Relaxed surfaces of Mg6CaMnO8 (P4/mmm)

Miller indices refer to the conventional cell with roughly a = 4.4 Å, c = 8.7 Å. A slab's termination, or an adsorbate's site, needn't be the most stable one. Unless it was free, the lattice is the bulk crystal's, which may come from another functional.

A (001) slab (4 Ca, 24 Mg, 4 Mn and 32 O atoms), relaxed in r2SCAN+U with the first 32 atoms held:
64
Lattice="6.1581 0 0 0 6.1581 0 0 0 30.133" pbc="T T F"
O 0 0 11.81
O 3.079 0 11.753
Mg 1.54 1.54 11.779
Mg 4.619 1.54 11.779
O 0 3.079 11.753
O 3.079 3.079 11.81
Mg 1.54 4.619 11.779
Mg 4.619 4.619 11.779
Mg 0 0 13.981
Ca 3.079 0 13.981
O 1.54 1.54 13.981
O 4.619 1.54 13.981
Ca 0 3.079 13.981
Mg 3.079 3.079 13.981
O 1.54 4.619 13.981
O 4.619 4.619 13.981
O 0 0 16.152
O 3.079 0 16.208
Mg 1.54 1.54 16.183
Mg 4.619 1.54 16.183
O 0 3.079 16.208
O 3.079 3.079 16.152
Mg 1.54 4.619 16.183
Mg 4.619 4.619 16.183
Mg 0 0 18.302
Mn 3.079 0 18.302
O 1.54 1.54 18.302
O 4.619 1.54 18.302
Mn 0 3.079 18.302
Mg 3.079 3.079 18.302
O 1.54 4.619 18.302
O 4.619 4.619 18.302
O 3.079 0 7.456
O 0 3.079 7.456
O 0 0 7.604
Mg 1.54 1.54 7.601
Mg 4.619 1.54 7.601
O 3.079 3.079 7.604
Mg 1.54 4.619 7.601
Mg 4.619 4.619 7.601
Mn 3.079 0 9.636
Mn 0 3.079 9.636
Mg 0 0 9.681
O 1.54 1.54 9.681
O 4.619 1.54 9.681
Mg 3.079 3.079 9.681
O 1.54 4.619 9.681
O 4.619 4.619 9.681
O 0 0 20.381
O 3.079 0 20.446
Mg 1.54 1.54 20.408
Mg 4.619 1.54 20.408
O 0 3.079 20.446
O 3.079 3.079 20.381
Mg 1.54 4.619 20.408
Mg 4.619 4.619 20.408
Mg 0 0 22.374
Mg 3.079 3.079 22.374
O 1.54 1.54 22.525
O 4.619 1.54 22.525
O 1.54 4.619 22.525
O 4.619 4.619 22.525
Ca 3.079 0 22.83
Ca 0 3.079 22.83

A (112) slab (6 Ca, 36 Mg, 6 Mn and 48 O atoms), relaxed in r2SCAN+U:
96
Lattice="6.1581 0 0 0 10.6117 0 0 0 30.0777" pbc="T T F"
O 4.763 7.941 7.703
O 4.283 2.663 7.833
O 0.249 10.501 7.821
O 0.363 5.199 7.857
Mn 5.916 1.645 8.409
Ca 3.015 7.065 8.353
Mg 4.969 4.264 8.601
Mg 5.973 6.857 8.673
Mg 4.917 9.553 8.679
Mg 3.154 1.829 9.1
Mg 1.516 4.378 9.094
Mg 1.437 9.832 9.107
O 4.49 6.036 9.854
O 3 8.838 9.876
O 4.627 0.786 10.045
O 0.023 3.329 10.022
O 1.632 0.9 10.089
O 1.635 6.206 10.059
O 2.951 3.491 10.194
O 0.022 8.775 10.157
Mg 3.09 5.288 11.246
Ca 6.114 5.283 11.238
Mg 4.586 7.944 11.244
Mg 1.486 2.538 11.324
Mg 4.647 2.576 11.296
Mg 1.542 7.893 11.27
Mn 3.105 10.519 11.3
Mg 6.114 10.567 11.331
O 3.086 1.625 12.533
O 4.613 4.372 12.524
O 3.093 7.035 12.513
O 4.596 9.647 12.529
O 1.545 9.654 12.53
O 6.141 1.678 12.558
O 1.463 4.383 12.568
O 6.123 7.051 12.562
Mg 1.537 0.764 13.78
Mg 4.596 0.78 13.785
Ca 3.055 3.477 13.771
Mg 6.139 3.481 13.801
Mg 1.51 6.142 13.8
Mg 4.606 6.163 13.804
Mg 3.065 8.761 13.786
Mn 6.148 8.76 13.773
O 1.526 2.562 15.042
O 4.605 2.58 15.036
O 6.137 5.244 15.049
O 1.526 7.87 15.031
O 4.605 7.884 15.048
O 3.058 10.51 15.03
O 6.142 10.46 15.004
O 3.063 5.294 15.075
Mg 3.06 1.662 16.277
Ca 6.134 1.665 16.307
Mg 1.517 4.362 16.293
Mg 4.616 4.378 16.298
Mn 3.069 6.994 16.305
Mg 6.144 6.993 16.292
Mg 1.527 9.591 16.274
Mg 4.589 9.612 16.278
O 4.542 0.759 17.51
O 0.007 3.517 17.545
O 3.062 3.464 17.52
O 1.517 6.107 17.549
O 4.624 6.1 17.549
O 3.044 8.703 17.517
O 1.534 0.771 17.555
O 0.014 8.719 17.566
Mg 3.035 5.187 18.747
Mg 1.568 2.567 18.782
Mg 4.565 2.604 18.754
Mn 0.026 5.235 18.778
Mg 1.507 7.81 18.834
Mg 4.621 7.862 18.808
Mg 0.011 10.467 18.833
Ca 3.035 10.471 18.84
O 6.03 1.651 19.884
O 3.102 6.979 19.922
O 4.711 4.242 19.989
O 1.548 4.356 20.033
O 4.714 9.548 20.02
O 3.102 1.813 20.056
O 6.08 6.916 20.203
O 1.411 9.718 20.224
Mg 4.595 0.765 20.985
Mg 0.075 3.314 20.978
Mg 4.515 5.922 20.971
Mg 1.838 6.201 21.398
Mg 2.895 8.897 21.405
Mg 1.889 0.878 21.476
Mn 2.837 3.497 21.668
Ca 6.095 8.689 21.725
O 1.203 2.48 22.245
O 3.441 10.556 22.221
O 3.328 5.253 22.257
O 1.685 7.813 22.375

A (201) slab (10 Ca, 60 Mg, 10 Mn and 80 O atoms), relaxed in r2SCAN+U with the first 56 atoms held:
160
Lattice="8.7088 0 0 4.3544 17.8243 0 0 0 25.5762" pbc="T T F"
O 2.177 5.688 11.188
Mg 4.354 5.713 11.195
O 6.532 5.688 11.188
Mg 8.709 5.713 11.195
Mg 6.532 14.625 11.195
Mg 10.886 14.625 11.195
O 4.354 14.655 11.202
O 8.709 14.655 11.202
Ca 2.177 7.848 11.732
O 4.354 7.848 11.732
Ca 6.532 7.848 11.732
O 8.709 7.848 11.732
Mg 4.354 16.76 11.732
O 6.532 16.76 11.732
Mg 8.709 16.76 11.732
O 10.886 16.76 11.732
O 4.354 1.042 12.263
O 8.709 1.042 12.263
Mg 2.177 1.071 12.27
Mg 6.532 1.071 12.27
Mg 4.354 9.984 12.27
O 6.532 10.008 12.277
Mg 8.709 9.984 12.27
O 10.886 10.008 12.277
O 2.177 3.126 12.788
Mg 4.354 3.126 12.788
O 6.532 3.126 12.788
Mg 8.709 3.126 12.788
O 4.354 12.038 12.788
Mn 6.532 12.038 12.788
O 8.709 12.038 12.788
Mn 10.886 12.038 12.788
Mg 2.177 5.181 13.306
O 4.354 5.211 13.313
Mg 6.532 5.181 13.306
O 8.709 5.211 13.313
Mg 4.354 14.093 13.306
O 6.532 14.069 13.3
Mg 8.709 14.093 13.306
O 10.886 14.069 13.3
O 2.177 7.316 13.844
Mg 4.354 7.316 13.844
O 6.532 7.316 13.844
Mg 8.709 7.316 13.844
O 4.354 16.229 13.844
Ca 6.532 16.229 13.844
O 8.709 16.229 13.844
Ca 10.886 16.229 13.844
Mg 4.354 0.54 14.382
Mg 8.709 0.54 14.382
O 2.177 0.564 14.388
O 6.532 0.564 14.388
O 4.354 9.422 14.374
O 8.709 9.422 14.374
Mg 6.532 9.452 14.382
Mg 10.886 9.452 14.382
O 2.177 0.529 7.348
O 6.532 0.529 7.348
Mg 4.354 0.502 7.528
Mg 8.709 0.502 7.528
O 6.532 11.115 8.092
O 10.886 11.115 8.092
Mg 2.177 2.322 8.178
O 4.354 2.316 8.25
Mg 6.532 2.322 8.178
O 8.709 2.316 8.25
Mg 4.354 11.212 8.207
Mg 8.709 11.212 8.207
O 2.177 4.311 8.54
O 6.532 4.311 8.54
Mn 6.532 13.097 8.578
Mn 10.886 13.097 8.578
Mg 4.354 4.273 8.703
Mg 8.709 4.273 8.703
O 4.354 13.107 8.706
O 8.709 13.107 8.706
Mg 2.177 6.265 9.161
O 4.354 6.253 9.203
Mg 6.532 6.265 9.161
O 8.709 6.253 9.203
O 6.532 15.046 9.174
O 10.886 15.046 9.174
Mg 4.354 15.063 9.212
Mg 8.709 15.063 9.212
O 4.354 17.24 9.368
O 8.709 17.24 9.368
Ca 6.532 17.268 9.376
Ca 10.886 17.268 9.376
O 2.177 8.302 9.498
O 6.532 8.302 9.498
Mg 4.354 8.259 9.681
Mg 8.709 8.259 9.681
Mg 6.532 10.393 10.004
Mg 10.886 10.393 10.004
O 4.354 10.378 10.082
O 8.709 10.378 10.082
O 2.177 1.618 10.221
O 6.532 1.618 10.221
Mg 4.354 1.659 10.22
Mg 8.709 1.659 10.22
Mn 2.177 3.675 10.697
Mn 6.532 3.675 10.697
O 6.532 12.536 10.693
O 10.886 12.536 10.693
Mg 4.354 12.556 10.73
Mg 8.709 12.556 10.73
O 4.354 3.678 10.758
O 8.709 3.678 10.758
Mn 2.177 2.6 14.844
O 4.354 2.592 14.835
Mn 6.532 2.6 14.844
O 8.709 2.592 14.835
Mg 4.354 11.515 14.844
Mg 8.709 11.515 14.844
O 6.532 11.506 14.878
O 10.886 11.506 14.878
O 4.354 13.604 15.342
O 8.709 13.604 15.342
Mg 6.532 13.565 15.392
Mg 10.886 13.565 15.392
O 2.177 4.641 15.506
O 6.532 4.641 15.506
Mg 4.354 4.713 15.492
Mg 8.709 4.713 15.492
O 4.354 6.894 15.881
O 8.709 6.894 15.881
Ca 2.177 6.836 16.143
Ca 6.532 6.836 16.143
Mg 4.354 15.745 16.138
Mg 8.709 15.745 16.138
O 6.532 15.784 16.156
O 10.886 15.784 16.156
Mg 4.354 9.009 16.333
Mg 8.709 9.009 16.333
Mg 2.177 0.017 16.351
O 4.354 0.009 16.372
Mg 6.532 0.017 16.351
O 8.709 0.009 16.372
O 6.532 9.015 16.445
O 10.886 9.015 16.445
Mg 4.354 1.97 16.866
Mg 8.709 1.97 16.866
O 4.354 10.996 16.887
O 8.709 10.996 16.887
O 2.177 1.888 17.044
O 6.532 1.888 17.044
Mn 6.532 10.981 16.997
Mn 10.886 10.981 16.997
Mg 4.354 13.004 17.311
Mg 8.709 13.004 17.311
Mg 2.177 3.789 17.366
Mg 6.532 3.789 17.366
O 4.354 3.914 17.42
O 8.709 3.914 17.42
O 6.532 12.981 17.396
O 10.886 12.981 17.396
O 4.354 14.873 18.032
O 8.709 14.873 18.032
Ca 6.532 14.984 18.305
Ca 10.886 14.984 18.305
